Relaxed structures: WOBr2I2

In WOBr2I2, one Br atom in 10 was replaced by S, Se or Te. All runs used one cell of 30 atoms, in which the atoms and the lattice relaxed.

WOBr2I2 (C2/m), relaxed in rVV10:
{"group": "C2/m", "cell": {"a": 13.207, "b": 3.817, "c": 9.187, "beta": 132.07}, "sites": [["Br", "4i", 0.2473, 0, 0.1689], ["I", "4i", 0.0721, 0, 0.3577], ["O", "2b", 0, 0.5, 0], ["W", "2a", 0, 0, 0]]}

S substituting for Br in WOBr2I2 (C2/m), 1 in 10, relaxed in r2SCAN+rVV10:
30
Lattice="6.2213 0 -6.6983 -7.0304 0 -6.9937 -6.6258 9.3804 -0.1477" pbc="T T T"
Br -5.284 5.613 -12.679
I -2.089 0 -11.292
I -2.112 3.744 -11.316
I -5.777 3.737 -9.4
I -5.758 7.514 -9.385
I 0.868 1.866 -9.238
Br -9.207 7.529 -8.15
Br -2.581 1.851 -8.002
Br -2.589 5.592 -8.024
Br 4.095 0 -7.848
O -7.004 1.895 -6.982
W -7.058 3.731 -7.011
O -7.026 5.632 -6.996
W -7.024 7.498 -6.988
W -6.807 0 -6.877
W -0.432 5.65 -6.863
O -0.403 0 -6.844
W -0.399 1.882 -6.84
O -0.401 3.748 -6.849
O -0.379 7.485 -6.834
S -4.927 0 -5.867
Br -4.879 3.767 -5.833
Br -4.868 7.526 -5.825
Br 1.757 1.854 -5.678
I -8.324 7.518 -4.613
I -1.698 1.863 -4.465
I -1.707 5.637 -4.47
I -5.373 5.644 -2.554
I 1.298 0 -2.399
Br -2.185 3.788 -1.178

S substituting for Br in WOBr2I2 (C2/m), 1 in 10, relaxed in rVV10:
30
Lattice="6.2278 0 -6.7147 -7.0125 0 -6.9873 -6.6201 9.494 -0.1363" pbc="T T T"
Br -5.211 5.68 -12.665
I -2.073 0 -11.262
I -2.097 3.79 -11.283
I -5.747 3.785 -9.437
I -5.729 7.608 -9.422
I 0.891 1.886 -9.286
Br -9.231 7.622 -8.156
Br -2.611 1.872 -8.02
Br -2.616 5.665 -8.042
Br 4.057 0 -7.877
O -6.981 1.916 -6.974
W -7.038 3.778 -7.003
O -7.01 5.7 -6.99
W -7.009 7.59 -6.981
W -6.779 0 -6.869
O -0.39 3.794 -6.853
W -0.418 5.716 -6.867
O -0.393 0 -6.847
W -0.389 1.904 -6.844
O -0.361 7.578 -6.838
S -4.869 0 -5.85
Br -4.819 3.814 -5.814
Br -4.812 7.618 -5.808
Br 1.808 1.876 -5.672
I -8.325 7.611 -4.565
I -1.705 1.883 -4.429
I -1.705 5.704 -4.432
I -5.355 5.709 -2.586
I 1.308 0 -2.442
Br -2.224 3.829 -1.191

Se substituting for Br in WOBr2I2 (C2/m), 1 in 10, relaxed in r2SCAN+rVV10:
30
Lattice="6.2318 0 -6.7018 -7.0434 0 -6.9984 -6.6376 9.384 -0.1483" pbc="T T T"
Br -5.302 5.627 -12.69
I -2.103 0 -11.313
I -2.117 3.733 -11.326
I -5.79 3.749 -9.405
I -5.773 7.519 -9.385
I 0.864 1.865 -9.237
Br -9.22 7.542 -8.153
Br -2.582 1.842 -8.005
Br -2.595 5.586 -8.033
Br 4.1 0 -7.865
O -7.025 1.896 -6.997
W -7.075 3.732 -7.017
O -7.046 5.637 -6.996
W -7.041 7.5 -6.979
W -6.851 0 -6.906
W -0.437 5.652 -6.869
O -0.406 0 -6.833
W -0.403 1.884 -6.831
O -0.408 3.747 -6.848
O -0.387 7.488 -6.848
Se -4.841 0 -5.838
Br -4.896 3.757 -5.84
Br -4.875 7.524 -5.834
Br 1.762 1.86 -5.685
I -8.329 7.508 -4.607
I -1.691 1.876 -4.459
I -1.711 5.651 -4.476
I -5.384 5.635 -2.554
I 1.288 0 -2.419
Br -2.189 3.798 -1.182

Se substituting for Br in WOBr2I2 (C2/m), 1 in 10, relaxed in rVV10:
30
Lattice="6.2322 0 -6.7096 -7.0276 0 -6.9915 -6.6299 9.5004 -0.141" pbc="T T T"
Br -5.237 5.7 -12.67
I -2.098 0 -11.27
I -2.111 3.782 -11.283
I -5.764 3.797 -9.441
I -5.745 7.613 -9.423
I 0.885 1.887 -9.282
Br -9.245 7.639 -8.156
Br -2.616 1.862 -8.015
Br -2.628 5.656 -8.045
Br 4.05 0 -7.888
O -7.009 1.918 -6.989
W -7.059 3.781 -7.008
O -7.03 5.706 -6.989
W -7.023 7.594 -6.971
W -6.838 0 -6.902
W -0.429 5.72 -6.867
O -0.395 0 -6.832
W -0.393 1.906 -6.83
O -0.4 3.794 -6.848
O -0.379 7.582 -6.848
Se -4.784 0 -5.826
Br -4.839 3.801 -5.82
Br -4.816 7.616 -5.816
Br 1.814 1.884 -5.675
I -8.322 7.603 -4.555
I -1.692 1.898 -4.414
I -1.713 5.718 -4.433
I -5.366 5.703 -2.59
I 1.295 0 -2.464
Br -2.23 3.844 -1.195

Te substituting for Br in WOBr2I2 (C2/m), 1 in 10, relaxed in r2SCAN+rVV10:
30
Lattice="6.2203 0 -6.675 -7.0537 0 -6.991 -6.637 9.4126 -0.158" pbc="T T T"
Br -5.34 5.687 -12.666
I -2.109 0 -11.292
I -2.142 3.751 -11.296
I -5.808 3.781 -9.387
I -5.784 7.534 -9.373
I 0.853 1.879 -9.215
Br -9.229 7.601 -8.115
Br -2.592 1.812 -7.957
Br -2.623 5.568 -8.021
Br 4.044 0 -7.887
W -6.981 0 -6.964
O -7.085 1.902 -7.016
W -7.102 3.746 -7.012
O -7.061 5.662 -6.98
W -0.465 5.666 -6.854
W -7.031 7.522 -6.947
O -0.448 7.51 -6.858
O -0.389 0 -6.792
W -0.394 1.89 -6.789
O -0.424 3.751 -6.822
Te -4.7 0 -5.835
Br -4.923 3.726 -5.833
Br -4.849 7.528 -5.83
Br 1.788 1.884 -5.672
I -8.288 7.524 -4.574
I -1.726 5.661 -4.463
I -1.651 1.889 -4.416
I -5.391 5.631 -2.554
I 1.273 0 -2.438
Br -2.206 3.844 -1.188

Te substituting for Br in WOBr2I2 (C2/m), 1 in 10, relaxed in rVV10:
30
Lattice="6.2315 0 -6.6882 -7.0548 0 -6.9941 -6.6431 9.5278 -0.1529" pbc="T T T"
Br -5.295 5.759 -12.663
I -2.121 0 -11.265
I -2.143 3.799 -11.267
I -5.797 3.824 -9.431
I -5.765 7.62 -9.422
I 0.878 1.907 -9.269
Br -9.268 7.696 -8.131
Br -2.625 1.832 -7.978
Br -2.659 5.636 -8.041
Br 4.001 0 -7.919
W -7.001 0 -6.97
O -7.092 1.923 -7.017
W -7.103 3.795 -7.012
O -7.06 5.731 -6.984
W -7.026 7.615 -6.952
W -0.459 5.733 -6.859
O -0.448 7.604 -6.864
O -0.377 0 -6.803
W -0.383 1.913 -6.799
O -0.417 3.797 -6.831
Te -4.671 0 -5.821
Br -4.883 3.769 -5.822
Br -4.805 7.619 -5.822
Br 1.838 1.909 -5.669
I -8.295 7.615 -4.535
I -1.652 1.913 -4.382
I -1.732 5.728 -4.426
I -5.385 5.704 -2.59
I 1.282 0 -2.478
Br -2.247 3.892 -1.2
